Relaxed surfaces of Sc2O (P-3m1)

Miller indices refer to the conventional cell with roughly a = 3.2 Å, c = 5.2 Å. A slab's termination, or an adsorbate's site, needn't be the most stable one. Unless it was free, the lattice is the bulk crystal's, which may come from another functional.

A (02-23) slab (20 O and 40 Sc atoms), relaxed in r2SCAN:
60
Lattice="3.1793 0 0 0 26.8012 0 0 0 25.9012" pbc="T T F"
O 0 0.031 7.582
Sc 1.59 1.561 7.736
Sc 1.59 25.326 7.746
Sc 0 22.497 8.538
O 0 7.424 8.592
O 1.59 20.902 8.575
Sc 1.59 8.95 8.735
Sc 0 19.382 8.713
Sc 1.59 5.947 8.801
Sc 1.59 16.574 9.537
O 0 14.977 9.605
Sc 1.59 13.453 9.744
Sc 0 3.27 9.792
Sc 0 0.137 9.898
O 1.59 1.731 9.869
Sc 1.59 24.231 10.635
Sc 0 10.773 10.72
O 0 22.653 10.744
Sc 1.59 21.064 10.827
Sc 0 7.626 10.934
O 1.59 9.234 10.871
Sc 0 18.32 11.623
O 1.59 16.749 11.751
Sc 1.59 5.012 11.866
Sc 0 15.177 11.861
O 0 3.427 12.014
Sc 1.59 1.84 12.092
Sc 1.59 12.525 12.806
Sc 0 25.91 12.91
O 0 10.943 12.952
Sc 0 22.777 12.996
O 1.59 24.343 12.953
Sc 1.59 9.36 13.097
Sc 1.59 20.045 13.813
O 0 18.458 13.892
Sc 0 6.709 14.044
Sc 1.59 16.873 14.039
O 1.59 5.137 14.154
Sc 0 3.565 14.282
O 1.59 12.651 15.033
Sc 0 14.259 14.97
Sc 1.59 0.821 15.078
Sc 0 11.112 15.183
O 0 26.033 15.161
Sc 1.59 24.456 15.27
O 1.59 20.154 16.036
Sc 0 21.748 16.007
Sc 0 18.615 16.113
Sc 1.59 8.433 16.16
O 0 6.909 16.299
Sc 1.59 5.312 16.368
Sc 1.59 15.937 17.104
Sc 0 2.503 17.192
Sc 1.59 12.934 17.168
O 1.59 0.983 17.33
O 0 14.46 17.312
Sc 0 26.189 17.368
Sc 1.59 20.324 18.169
Sc 1.59 23.361 18.159
O 0 21.855 18.323

A (02-23) slab (10 O and 20 Sc atoms, net moment 1.1 μB), relaxed in r2SCAN:
30
Lattice="3.1793 0 0 -1.5897 13.4006 0 0 0 24.8171" pbc="T T F"
O 1.59 13.351 7.505
Sc 1.59 1.482 7.653
Sc 0 11.857 7.703
Sc 1.59 9.026 8.537
O 0 7.438 8.583
Sc 1.59 5.928 8.726
Sc 0 3.263 9.681
Sc 0 0.114 9.825
O 1.59 1.722 9.787
Sc 0 10.786 10.595
O 1.59 9.21 10.745
Sc 0 7.63 10.857
Sc 1.59 4.995 11.808
O 0 3.421 11.923
Sc 1.59 1.84 12.002
Sc 1.59 12.498 12.815
O 0 10.917 12.894
Sc 1.59 9.343 13.009
Sc 0 6.708 13.96
O 1.59 5.128 14.072
Sc 0 3.551 14.222
Sc 1.59 0.823 14.992
O 1.59 12.615 15.03
Sc 0 11.075 15.136
Sc 1.59 8.409 16.091
O 0 6.9 16.234
Sc 1.59 5.311 16.28
Sc 0 2.48 17.115
Sc 1.59 12.856 17.164
O 1.59 0.987 17.312

A (10-12) slab (12 O and 24 Sc atoms), relaxed in r2SCAN:
36
Lattice="3.1793 0 0 0 15.2527 0 0 0 25.0825" pbc="T T F"
Sc 1.59 3.987 7.517
Sc 1.59 11.614 7.517
O 1.59 1.956 8.023
O 1.59 9.582 8.023
Sc 1.59 7.499 8.111
Sc 1.59 15.125 8.111
Sc 0 2.242 9.443
Sc 0 9.868 9.443
O 0 0.018 9.666
O 0 7.644 9.666
Sc 0 5.378 9.941
Sc 0 13.004 9.941
Sc 1.59 0.202 11.278
Sc 1.59 7.828 11.278
O 1.59 5.637 11.565
O 1.59 13.263 11.565
Sc 1.59 3.43 11.941
Sc 1.59 11.056 11.941
Sc 0 5.858 13.141
Sc 0 13.485 13.141
O 0 3.651 13.518
O 0 11.278 13.518
Sc 0 1.46 13.804
Sc 0 9.086 13.804
Sc 1.59 3.91 15.141
Sc 1.59 11.537 15.141
O 1.59 1.644 15.416
O 1.59 9.271 15.416
Sc 1.59 7.046 15.64
Sc 1.59 14.673 15.64
Sc 0 1.79 16.971
Sc 0 9.416 16.971
O 0 7.333 17.06
O 0 14.959 17.06
Sc 0 5.301 17.566
Sc 0 12.927 17.566

A (10-11) slab (10 O and 20 Sc atoms, net moment 2.9 μB), relaxed in r2SCAN:
30
Lattice="3.1793 0 0 0 11.9026 0 0 0 27.1049" pbc="T T F"
O 0 11.746 7.777
Sc 0 9.913 8.528
Sc 1.59 0.74 8.648
Sc 1.59 4.053 8.557
Sc 0 6.684 8.903
O 1.59 10.633 9.879
O 0 4.666 9.958
Sc 0 2.656 10.89
Sc 1.59 8.603 10.911
Sc 1.59 5.412 11.318
Sc 0 11.368 11.296
O 1.59 3.389 12.34
O 0 9.368 12.334
Sc 1.59 1.381 13.373
Sc 0 7.365 13.358
Sc 0 4.119 13.747
Sc 1.59 10.104 13.732
O 0 2.116 14.771
O 1.59 8.096 14.764
Sc 0 0.117 15.809
Sc 1.59 6.073 15.787
Sc 1.59 2.881 16.194
Sc 0 8.829 16.214
O 0 6.819 17.147
O 1.59 0.852 17.226
Sc 0 4.801 18.202
Sc 1.59 7.432 18.548
Sc 1.59 10.745 18.456
Sc 0 1.571 18.577
O 0 11.641 19.327

A (11-23) slab (18 O and 36 Sc atoms), relaxed in r2SCAN:
54
Lattice="5.5067 0 0 0 14.2239 0 0 0 24.9458" pbc="T T F"
Sc 4.734 3.993 7.513
Sc 1.981 11.105 7.513
O 0.195 2.181 7.911
O 2.948 9.293 7.911
Sc 0.985 0.232 8.149
Sc 3.738 7.344 8.149
Sc 1.904 3.111 8.746
Sc 4.657 10.223 8.746
O 2.693 1.055 9.042
O 5.446 8.167 9.042
Sc 0.873 6.135 9.243
Sc 3.627 13.247 9.243
Sc 4.566 2.029 9.816
Sc 1.813 9.141 9.816
O 5.499 0.04 10.059
O 2.745 7.152 10.059
Sc 3.684 5.101 10.39
Sc 0.931 12.213 10.39
Sc 1.836 0.957 11.056
Sc 4.59 8.069 11.056
O 0.007 6.048 11.287
O 2.761 13.16 11.287
Sc 0.934 4.031 11.587
Sc 3.688 11.143 11.587
Sc 1.836 6.989 12.167
Sc 4.589 14.101 12.167
O 2.753 4.98 12.473
O 0 12.092 12.473
Sc 3.671 2.971 12.779
Sc 0.918 10.083 12.779
Sc 4.572 5.929 13.359
Sc 1.819 13.041 13.359
O 5.499 3.913 13.658
O 2.746 11.024 13.658
Sc 0.917 1.891 13.89
Sc 3.67 9.003 13.89
Sc 1.823 4.859 14.556
Sc 4.576 11.971 14.556
O 2.761 2.808 14.886
O 0.008 9.92 14.886
Sc 3.694 0.819 15.13
Sc 0.94 7.931 15.13
Sc 4.633 3.825 15.703
Sc 1.88 10.937 15.703
O 0.06 1.793 15.904
O 2.814 8.905 15.904
Sc 3.603 6.849 16.2
Sc 0.85 13.961 16.2
Sc 1.768 2.616 16.797
Sc 4.522 9.728 16.797
O 2.558 0.667 17.035
O 5.312 7.779 17.035
Sc 0.773 5.967 17.432
Sc 3.526 13.079 17.432

A (12-33) slab (24 O and 48 Sc atoms, net moment 3 μB), relaxed in r2SCAN:
72
Lattice="8.4117 0 0 -1.2017 12.2611 0 0 0 25.6475" pbc="T T F"
O 8.088 0.067 7.667
Sc 5.92 4.769 7.93
Sc 5.465 10.948 7.908
Sc 7.08 1.731 8.053
Sc 6.493 7.779 8.087
O 5.414 0.469 8.424
O 4.709 6.589 8.416
Sc 2.998 5.373 8.811
Sc 2.484 11.518 8.819
Sc 3.596 8.415 8.931
Sc 4.211 2.304 8.954
O 2.448 1.025 9.26
O 1.86 7.138 9.322
Sc -0.546 12.017 9.466
Sc -0.002 5.902 9.588
Sc 0.604 8.934 9.734
Sc 1.251 2.85 9.804
O 7.84 1.562 10.086
O 7.199 7.718 10.181
Sc 5.435 6.386 10.543
Sc 6.006 0.256 10.593
Sc 6.619 3.387 10.646
Sc 5.987 9.526 10.64
O 4.186 8.237 11.043
O 4.814 2.117 11.072
Sc 3.025 0.804 11.423
Sc 2.392 6.944 11.442
Sc 3.607 3.926 11.533
Sc 2.97 10.094 11.505
O 1.807 2.655 11.926
O 1.179 8.781 11.913
Sc 0.014 1.351 12.261
Sc -0.606 7.493 12.302
Sc 0.599 4.469 12.438
Sc -0.033 10.602 12.417
O 7.226 3.174 12.832
O 6.593 9.316 12.816
Sc 5.441 1.888 13.23
Sc 4.809 8.021 13.21
Sc 6.013 4.997 13.346
Sc 5.394 11.14 13.387
O 4.228 3.71 13.735
O 3.6 9.835 13.722
Sc 2.438 2.397 14.143
Sc 1.8 8.565 14.115
Sc 3.015 5.547 14.206
Sc 2.382 11.686 14.224
O 1.222 4.253 14.605
O 0.593 10.374 14.575
Sc 7.832 2.964 15.007
Sc 7.2 9.104 15.002
Sc -0.028 6.105 15.104
Sc -0.599 12.234 15.055
O 6.62 4.772 15.466
O 5.979 10.929 15.561
Sc 4.157 9.64 15.843
Sc 4.803 3.556 15.914
Sc 5.41 6.589 16.06
Sc 5.953 0.473 16.182
O 3.547 5.352 16.325
O 2.96 11.465 16.388
Sc 1.811 4.075 16.717
Sc 1.197 10.186 16.694
Sc 2.924 0.972 16.828
Sc 2.409 7.117 16.837
O 0.699 5.901 17.231
O -0.007 12.021 17.223
Sc 7.326 4.711 17.56
Sc 6.74 10.759 17.595
Sc -0.057 1.542 17.739
Sc -0.513 7.721 17.717
O 6.933 0.162 17.981

A (02-25) slab (14 O and 28 Sc atoms, net moment 0.9 μB), relaxed in r2SCAN:
42
Lattice="3.1793 0 0 -1.5897 17.3457 0 0 0 26.7388" pbc="T T F"
Sc 0 15.479 7.691
O 1.59 13.958 7.898
Sc 0 8.005 8.482
Sc 0 12.611 8.471
O 1.59 6.497 8.706
Sc 0 0.5 9.072
Sc 0 5.076 9.246
O 0 16.361 9.647
Sc 1.59 10.215 10.049
Sc 1.59 14.793 10.111
O 0 8.733 10.491
Sc 1.59 2.667 10.8
Sc 1.59 7.196 10.932
O 0 1.145 11.269
Sc 0 12.438 11.615
Sc 0 17.006 11.737
O 1.59 10.945 12.164
Sc 0 4.839 12.422
Sc 0 9.428 12.615
O 1.59 3.341 12.94
Sc 1.59 14.635 13.314
Sc 0 1.823 13.425
O 0 13.117 13.799
Sc 1.59 7.03 14.124
Sc 1.59 11.619 14.317
O 0 5.513 14.575
Sc 0 16.798 15.002
Sc 1.59 4.019 15.124
O 1.59 15.313 15.469
Sc 0 9.262 15.806
Sc 0 13.791 15.938
O 1.59 7.725 16.247
Sc 0 1.665 16.627
Sc 0 6.243 16.689
O 1.59 0.097 17.091
Sc 1.59 11.382 17.492
Sc 1.59 15.958 17.667
O 0 9.961 18.033
Sc 1.59 3.847 18.267
Sc 1.59 8.453 18.256
O 0 2.5 18.84
Sc 1.59 0.979 19.048

A (20-23) slab (20 O and 40 Sc atoms), relaxed in r2SCAN:
60
Lattice="3.1793 0 0 0 26.8012 0 0 0 25.7405" pbc="T T F"
O 0 26.577 7.691
Sc 0 21.158 7.975
Sc 1.59 7.844 8.067
Sc 0 24.621 8.064
Sc 1.59 11.225 8.177
Sc 1.59 0.518 8.691
O 1.59 5.885 8.801
O 0 19.234 8.783
Sc 0 13.831 8.976
Sc 1.59 3.872 9.233
Sc 0 17.21 9.201
O 1.59 25.098 9.538
O 0 11.634 9.653
Sc 0 6.361 10.199
Sc 1.59 19.734 10.152
Sc 1.59 22.885 10.175
Sc 0 9.466 10.27
O 0 4.179 10.726
O 1.59 17.57 10.711
Sc 1.59 12.144 11.115
Sc 0 25.581 11.051
Sc 0 2.006 11.279
Sc 1.59 15.394 11.3
O 0 23.422 11.714
O 1.59 9.983 11.815
Sc 1.59 4.597 12.303
Sc 0 17.991 12.285
Sc 0 21.267 12.439
Sc 1.59 7.838 12.532
O 1.59 2.457 12.87
O 0 15.858 12.87
Sc 1.59 23.878 13.208
Sc 0 10.449 13.301
Sc 1.59 0.318 13.437
Sc 0 13.726 13.454
O 1.59 21.733 13.924
O 0 8.294 14.026
Sc 1.59 16.322 14.439
Sc 0 2.909 14.461
Sc 1.59 19.572 14.624
Sc 0 6.135 14.689
O 0 0.736 15.014
O 1.59 14.147 15.028
Sc 0 22.249 15.469
Sc 0 25.355 15.541
Sc 1.59 8.832 15.565
Sc 1.59 11.982 15.588
O 0 20.082 16.086
O 1.59 6.618 16.202
Sc 1.59 1.043 16.508
Sc 0 14.506 16.538
Sc 0 17.885 16.763
O 1.59 25.83 16.939
Sc 1.59 4.397 17.049
O 0 12.483 16.956
Sc 1.59 20.491 17.563
Sc 0 7.096 17.676
Sc 1.59 23.872 17.673
Sc 0 10.558 17.764
O 0 5.139 18.049

A (02-21) slab (8 O and 16 Sc atoms, net moment 1.1 μB), relaxed in r2SCAN:
24
Lattice="3.1793 0 0 -1.5897 10.9054 0 0 0 25.3428" pbc="T T F"
Sc 0 4.424 7.515
O 1.59 5.794 7.996
Sc 0 7.249 8.618
Sc 1.59 10.069 8.888
O 1.59 0.604 9.406
Sc 0 2.125 9.819
Sc 1.59 4.965 10.13
O 0 6.487 10.7
Sc 1.59 7.97 11.194
Sc 0 10.793 11.482
O 0 1.397 11.984
Sc 1.59 2.876 12.526
Sc 0 5.705 12.817
O 1.59 7.184 13.359
Sc 0 8.694 13.861
Sc 0 0.611 14.148
O 1.59 2.094 14.642
Sc 0 3.616 15.213
Sc 1.59 6.456 15.524
O 0 7.977 15.937
Sc 1.59 9.418 16.455
Sc 1.59 1.332 16.725
O 0 2.787 17.346
Sc 1.59 4.157 17.828

A (11-20) slab (14 O and 28 Sc atoms), relaxed in r2SCAN:
42
Lattice="5.5067 0 0 0 10.5521 0 0 0 24.438" pbc="T T F"
Sc 1.628 1.191 7.448
Sc 3.879 4.085 7.448
Sc 1.628 6.467 7.448
Sc 3.879 9.361 7.448
O 0 0 7.704
O 0 5.276 7.704
O 2.753 0 8.948
O 2.753 5.276 8.948
Sc 4.544 1.371 9.051
Sc 0.962 3.905 9.051
Sc 4.544 6.648 9.051
Sc 0.962 9.181 9.051
O 0 0 10.643
Sc 1.816 1.274 10.62
Sc 3.691 4.002 10.62
O 0 5.276 10.643
Sc 1.816 6.55 10.62
Sc 3.691 9.278 10.62
O 2.753 0 12.219
Sc 4.58 1.305 12.219
Sc 0.926 3.971 12.219
O 2.753 5.276 12.219
Sc 4.58 6.581 12.219
Sc 0.926 9.247 12.219
O 0 0 13.795
Sc 1.816 1.274 13.818
Sc 3.691 4.002 13.818
O 0 5.276 13.795
Sc 1.816 6.55 13.818
Sc 3.691 9.278 13.818
Sc 4.544 1.371 15.387
Sc 0.962 3.905 15.387
Sc 4.544 6.648 15.387
Sc 0.962 9.181 15.387
O 2.753 0 15.49
O 2.753 5.276 15.49
O 0 0 16.733
O 0 5.276 16.733
Sc 1.628 1.191 16.99
Sc 3.879 4.085 16.99
Sc 1.628 6.467 16.99
Sc 3.879 9.361 16.99

A (10-13) slab (14 O and 28 Sc atoms, net moment 2 μB), relaxed in r2SCAN:
42
Lattice="3.1793 0 0 0 19.6027 0 0 0 25.275" pbc="T T F"
O 0 0.237 7.645
Sc 0 2.213 7.691
Sc 1.59 12.115 7.692
Sc 1.59 19.235 8.711
Sc 0 5.377 8.858
Sc 1.59 15.069 8.899
Sc 0 9.584 9.01
O 1.59 17.126 9.106
O 0 7.448 9.151
Sc 1.59 2.997 10.263
O 1.59 5.249 10.386
Sc 0 12.704 10.358
O 0 14.959 10.428
Sc 1.59 7.454 10.584
Sc 0 17.203 10.571
Sc 0 0.591 11.666
Sc 1.59 10.412 11.809
O 0 2.839 11.873
Sc 0 5.075 11.979
O 1.59 12.637 11.976
Sc 1.59 14.852 12.026
Sc 1.59 17.912 13.249
O 1.59 0.524 13.299
Sc 0 8.086 13.296
O 0 10.322 13.402
Sc 1.59 2.749 13.466
Sc 0 12.57 13.609
Sc 1.59 5.707 14.691
Sc 0 15.561 14.704
O 0 17.805 14.847
Sc 0 0.457 14.916
O 1.59 7.912 14.889
Sc 1.59 10.165 15.012
O 0 5.713 16.124
O 1.59 15.637 16.169
Sc 0 3.577 16.265
Sc 0 7.784 16.417
Sc 1.59 17.694 16.376
Sc 1.59 13.528 16.564
Sc 1.59 1.046 17.583
Sc 0 10.948 17.584
O 0 12.924 17.63

A (02-25) slab (14 O and 28 Sc atoms, net moment 1.6 μB), relaxed in r2SCAN:
42
Lattice="3.1793 0 0 -1.5897 17.3457 0 0 0 28.4138" pbc="T T F"
Sc 0 15.528 7.698
O 1.59 14.031 7.953
Sc 0 12.641 8.521
Sc 0 0.468 9.133
O 0 16.342 9.684
Sc 1.59 10.146 10.013
Sc 1.59 14.803 10.143
O 0 8.618 10.445
Sc 1.59 2.756 10.785
Sc 1.59 7.195 10.955
O 0 1.213 11.274
Sc 0 12.371 11.577
Sc 0 17.051 11.763
O 1.59 10.88 12.101
Sc 0 4.87 12.544
Sc 0 9.367 12.6
O 1.59 3.346 12.951
Sc 1.59 14.615 13.296
Sc 0 1.855 13.424
O 0 13.082 13.749
Sc 1.59 7.049 14.16
Sc 1.59 11.594 14.254
O 0 5.561 14.664
Sc 0 16.788 14.989
Sc 1.59 4.028 15.118
O 1.59 15.297 15.462
Sc 0 9.276 15.814
Sc 0 13.773 15.869
O 1.59 7.763 16.313
Sc 0 1.592 16.651
Sc 0 6.272 16.836
O 1.59 0.084 17.14
Sc 1.59 11.448 17.458
Sc 1.59 15.887 17.629
O 0 10.026 17.969
Sc 1.59 3.84 18.271
Sc 1.59 8.497 18.401
O 0 2.301 18.73
Sc 1.59 0.829 19.28
Sc 0 6.002 19.893
O 1.59 4.612 20.461
Sc 0 3.116 20.716

A (20-25) slab (14 O and 28 Sc atoms, net moment 1.9 μB), relaxed in r2SCAN:
42
Lattice="3.1793 0 0 1.5897 17.3457 0 0 0 25.9527" pbc="T T F"
Sc 3.179 14.009 7.529
Sc 3.179 9.908 7.664
O 3.179 11.942 7.812
Sc 1.59 4.182 8.324
Sc 1.59 0.028 8.467
O 1.59 2.111 8.589
Sc 1.59 7.529 9.239
O 1.59 9.793 9.204
Sc 1.59 12.059 9.26
O 3.179 0.012 10.03
Sc 3.179 2.237 10.033
Sc 1.59 15.083 10.078
O 3.179 7.581 10.823
Sc 3.179 9.804 10.845
Sc 3.179 5.294 10.872
Sc 1.59 0.035 11.652
O 3.179 15.167 11.722
Sc 3.179 12.929 11.868
Sc 1.59 7.613 12.429
O 1.59 5.387 12.504
Sc 1.59 3.149 12.65
Sc 1.59 15.221 13.302
O 1.59 12.983 13.449
Sc 1.59 10.757 13.523
Sc 3.179 5.441 14.085
O 3.179 3.203 14.23
Sc 3.179 0.989 14.301
Sc 3.179 8.566 15.108
O 3.179 10.789 15.129
Sc 3.179 13.076 15.081
O 1.59 1.013 15.923
Sc 1.59 3.287 15.874
Sc 3.179 16.133 15.919
Sc 1.59 6.311 16.693
O 1.59 8.577 16.749
Sc 1.59 10.841 16.714
O 1.59 16.259 17.364
Sc 3.179 0.997 17.486
Sc 1.59 14.188 17.629
O 3.179 6.428 18.141
Sc 3.179 8.462 18.289
Sc 3.179 4.361 18.424
